Relaxed point defects in TlGdSe2 (Fd-3m)

Each is one defect in a periodic cell, named by the atoms that it adds and removes. Nearby atoms may have rearranged, and its site needn't be the most stable one. Unless it was free, the lattice is the bulk crystal's, which may come from another functional.

One Se vacancy (Gd16Se31Tl16), relaxed in r2SCAN:
63
Lattice="0 12.37 0 12.37 0 0 12.37 12.37 -12.37" pbc="T T T"
Gd 21.7 15.455 -12.363
Gd 15.459 21.696 -12.36
Tl 12.414 12.413 -12.327
Se 21.518 12.536 -12.204
Se 18.77 15.269 -12.246
Se 15.271 18.762 -12.227
Se 12.542 21.514 -12.199
Tl 15.54 15.507 -11.974
Se 18.77 12.494 -9.471
Se 12.498 18.766 -9.465
Se 21.507 15.296 -9.444
Se 15.297 21.511 -9.435
Gd 12.375 9.329 -9.28
Gd 9.33 12.376 -9.285
Gd 18.683 15.398 -9.342
Tl 21.62 18.561 -9.313
Gd 15.397 18.695 -9.33
Tl 18.565 21.62 -9.314
Tl 15.54 12.766 -9.233
Tl 12.756 15.527 -9.213
Se 18.266 18.27 -9.176
Se 9.465 9.463 -9.129
Se 12.248 12.246 -9.071
Se 18.266 15.564 -6.47
Se 15.567 18.285 -6.455
Se 12.172 9.435 -6.355
Se 9.433 12.174 -6.359
Gd 9.253 9.254 -6.21
Tl 15.428 9.26 -6.174
Tl 18.528 12.322 -6.212
Gd 12.355 12.357 -6.159
Tl 9.25 15.427 -6.179
Tl 12.32 18.533 -6.207
Gd 18.5 18.5 -6.24
Se 9.053 6.323 -6.047
Se 6.323 9.053 -6.048
Se 15.271 12.512 -5.978
Se 12.498 15.275 -5.974
Gd 15.397 15.41 -6.045
Se 6.323 6.322 -3.317
Se 9.075 9.077 -3.293
Se 12.542 12.541 -3.226
Se 15.297 15.304 -3.229
Gd 9.253 6.16 -3.116
Tl 15.428 6.196 -3.11
Gd 6.16 9.253 -3.117
Tl 12.348 9.284 -3.086
Tl 9.283 12.349 -3.091
Tl 6.195 15.426 -3.12
Gd 12.375 3.09 -3.041
Gd 3.089 12.38 -3.044
Se 9.465 3.241 -2.907
Se 12.172 6.015 -2.935
Se 3.24 9.467 -2.903
Se 6.013 12.172 -2.939
Se 9.433 6.011 -0.196
Se 6.013 9.431 -0.198
Se 12.248 3.299 -0.124
Se 3.305 12.245 -0.124
Tl 6.158 6.158 -0.048
Gd 12.355 6.211 -0.013
Tl 9.283 9.279 -0.021
Gd 6.217 12.353 -0.017
